Relaxed surfaces of TiHfAs (I4/mmm)

Miller indices refer to the conventional cell with roughly a = 3.8 Å, c = 14.6 Å. A slab's termination, or an adsorbate's site, needn't be the most stable one. Unless it was free, the lattice is the bulk crystal's, which may come from another functional.

A (001) slab (4 As, 4 Hf and 4 Ti atoms), relaxed in r2SCAN:
12
Lattice="3.7461 0 0 0 3.7461 0 0 0 27.6746" pbc="T T F"
Hf 0 0 7.836
As 1.873 1.873 8.18
Ti 1.873 0 10.154
Ti 0 1.873 10.154
As 1.873 1.873 12.084
Hf 0 0 12.793
Hf 1.873 1.873 14.881
As 0 0 15.591
Ti 1.873 0 17.521
Ti 0 1.873 17.521
As 0 0 19.494
Hf 1.873 1.873 19.838

A (112) slab (10 As, 10 Hf and 10 Ti atoms), relaxed in r2SCAN:
30
Lattice="5.2978 0 0 0 7.8326 0 0 0 26.1639" pbc="T T F"
As 0 1.958 7.45
Hf 2.649 2.473 7.971
Ti 1.283 7.496 8.091
Ti 4.015 7.496 8.091
Hf 0 4.492 8.55
As 2.649 5.156 8.457
As 2.649 0.889 10.043
Hf 0 1.621 10.238
Ti 1.331 6.48 10.576
Ti 3.967 6.48 10.576
Hf 2.649 3.578 10.929
As 0 4.241 11.208
As 0 0.018 12.485
Hf 2.649 0.705 12.741
Ti 1.324 5.593 13.082
Ti 3.973 5.593 13.082
Hf 0 2.648 13.423
As 2.649 3.336 13.679
As 2.649 6.945 14.956
Hf 0 7.608 15.235
Ti 1.318 4.706 15.588
Ti 3.98 4.706 15.588
Hf 2.649 1.732 15.925
As 0 2.465 16.121
Hf 2.649 6.694 17.614
As 0 6.03 17.707
Ti 1.366 3.691 18.073
Ti 3.932 3.691 18.073
Hf 0 0.881 18.193
As 2.649 1.395 18.714

A (110) slab (20 As, 20 Hf and 20 Ti atoms), relaxed in r2SCAN:
60
Lattice="5.2978 0 0 0 14.7421 0 0 0 28.2445" pbc="T T F"
Ti 1.474 0 7.625
Ti 3.823 0 7.625
As 0 1.997 8.703
As 2.649 5.352 8.703
As 2.649 9.391 8.703
As 0 12.745 8.703
Hf 2.649 2.606 8.951
Hf 0 4.696 8.988
Hf 0 10.046 8.988
Hf 2.649 12.136 8.951
Ti 1.322 7.371 9.947
Ti 3.976 7.371 9.947
Ti 1.308 0 10.18
Ti 3.99 0 10.18
Hf 2.649 4.732 11.447
Hf 2.649 10.01 11.447
As 2.649 1.924 11.529
Hf 0 2.649 11.484
As 0 5.492 11.469
As 0 9.25 11.469
Hf 0 12.093 11.484
As 2.649 12.819 11.529
Ti 1.319 0 12.818
Ti 3.979 0 12.818
Ti 1.334 7.371 12.77
Ti 3.964 7.371 12.77
As 0 1.92 14.144
Hf 2.649 2.657 14.143
Hf 0 4.714 14.102
As 2.649 5.451 14.1
As 2.649 9.292 14.1
Hf 0 10.028 14.102
Hf 2.649 12.085 14.143
As 0 12.822 14.144
Ti 1.33 7.371 15.426
Ti 3.967 7.371 15.426
Ti 1.315 0 15.474
Ti 3.983 0 15.474
As 0 5.448 16.715
As 0 9.295 16.715
As 2.649 1.879 16.775
Hf 0 2.639 16.797
Hf 2.649 4.722 16.761
Hf 2.649 10.021 16.761
Hf 0 12.103 16.797
As 2.649 12.863 16.775
Ti 1.341 7.371 18.065
Ti 3.957 7.371 18.065
Ti 1.327 0 18.298
Ti 3.971 0 18.298
Hf 2.649 2.675 19.256
Hf 0 4.765 19.293
Hf 0 9.977 19.293
Hf 2.649 12.067 19.256
As 0 2.019 19.541
As 2.649 5.374 19.541
As 2.649 9.368 19.541
As 0 12.723 19.541
Ti 1.174 7.371 20.619
Ti 4.123 7.371 20.619

A (114) slab (10 As, 10 Hf and 10 Ti atoms), relaxed in r2SCAN:
30
Lattice="5.2978 0 0 2.6489 9.0774 0 0 0 24.5481" pbc="T T F"
Hf 5.297 4.003 7.72
As 2.648 4.5 7.773
As 2.648 0.077 7.972
Ti 4.009 6.846 7.994
Ti 6.585 6.846 7.994
Hf 5.297 0.567 8.581
Hf 2.649 2.325 9.601
As 5.298 2.866 10.099
Ti 3.973 5.222 10.122
Ti 6.621 5.222 10.122
As 2.649 7.548 10.186
Hf 5.297 8.144 10.606
Hf 5.298 0.756 11.797
As 2.649 1.338 12.211
Ti 1.324 3.667 12.274
Ti 3.973 3.667 12.274
As 5.298 5.995 12.337
Hf 2.649 6.577 12.751
Hf 5.298 8.267 13.942
Ti 1.326 2.111 14.426
Ti 3.973 2.112 14.426
As 2.649 4.467 14.449
As 2.649 8.862 14.362
Hf 5.298 5.008 14.947
Hf 2.65 6.766 15.967
Ti 1.361 0.487 16.554
Ti 3.938 0.487 16.554
As 5.298 7.256 16.576
As 5.298 2.833 16.775
Hf 2.649 3.33 16.829
